Relaxed surfaces of SrC3Li2 (I4/mmm)

Miller indices refer to the conventional cell with roughly a = 3.8 Å, c = 10.2 Å. A slab's termination, or an adsorbate's site, needn't be the most stable one. Unless it was free, the lattice is the bulk crystal's, which may come from another functional.

A (110) slab (30 C, 20 Li and 10 Sr atoms), relaxed in r2SCAN:
60
Lattice="5.4035 0 0 0 10.2044 0 0 0 28.9088" pbc="T T F"
Li 1.351 2.551 7.96
Li 4.053 2.551 7.96
C 2.702 1.192 8.811
C 0 3.91 8.811
C 0 5.244 9.009
Sr 2.702 5.911 8.966
Sr 0 9.396 8.966
C 2.702 10.063 9.009
C 0 6.514 9.362
C 2.702 8.793 9.362
Li 1.351 2.551 10.316
Li 4.053 2.551 10.316
Li 1.351 7.653 10.725
Li 4.053 7.653 10.725
C 0 0.075 11.72
Sr 2.702 0.147 11.711
C 0 1.398 11.665
C 2.702 3.704 11.665
Sr 0 4.955 11.711
C 2.702 5.028 11.72
C 2.702 6.356 11.844
C 0 8.951 11.844
Li 1.351 2.551 13.065
Li 4.053 2.551 13.065
Li 1.351 7.653 13.195
Li 4.053 7.653 13.195
C 2.702 1.327 14.38
C 0 3.775 14.38
Sr 0 0 14.454
C 2.702 0 14.454
C 0 5.102 14.454
Sr 2.702 5.102 14.454
C 0 6.429 14.529
C 2.702 8.878 14.529
Li 1.351 2.551 15.713
Li 4.053 2.551 15.713
Li 1.351 7.653 15.844
Li 4.053 7.653 15.844
C 0 1.254 17.065
C 2.702 3.848 17.065
Sr 0 5.25 17.197
C 2.702 5.177 17.189
C 2.702 6.5 17.244
C 0 8.806 17.244
C 0 10.13 17.189
Sr 2.702 10.057 17.197
Li 1.351 2.551 18.184
Li 4.053 2.551 18.184
Li 1.351 7.653 18.593
Li 4.053 7.653 18.593
C 2.702 1.412 19.547
C 0 3.69 19.547
C 2.702 0.142 19.899
Sr 0 0.809 19.942
Sr 2.702 4.294 19.942
C 0 4.96 19.899
C 0 6.294 20.098
C 2.702 9.012 20.098
Li 1.351 7.653 20.948
Li 4.053 7.653 20.948
